Relaxed crystal structures

BaRuPdSb2 (I-4m2), no spin, relaxed in r2SCAN+rVV10:
{"group": "I-4m2", "cell": {"a": 4.296, "c": 13.511}, "sites": [["Ba", "2a", 0, 0, 0], ["Ru", "2c", 0, 0.5, 0.25], ["Pd", "2d", 0, 0.5, 0.75], ["Sb", "4e", 0, 0, 0.3603]]}

BaRuSb3 (I4mm), relaxed in r2SCAN+rVV10:
{"group": "I4mm", "cell": {"a": 4.934, "c": 10.828}, "sites": [["Ba", "2a", 0, 0, 0], ["Ru", "2a", 0, 0, 0.6681], ["Sb", "2a", 0, 0, 0.4307], ["Sb", "4b", 0, 0.5, 0.255]]}

BaOs2Sb2 (I4/mmm), relaxed in r2SCAN+rVV10:
{"group": "I4/mmm", "cell": {"a": 4.448, "c": 12.252}, "sites": [["Ba", "2a", 0, 0, 0], ["Os", "4d", 0, 0.5, 0.25], ["Sb", "4e", 0, 0, 0.3579]]}

OsSb2 (Pnnm), no spin, relaxed in r2SCAN+rVV10:
{"group": "Pnnm", "cell": {"a": 5.953, "b": 6.704, "c": 3.225}, "sites": [["Os", "2a", 0, 0, 0], ["Sb", "4g", 0.1814, 0.3587, 0]]}
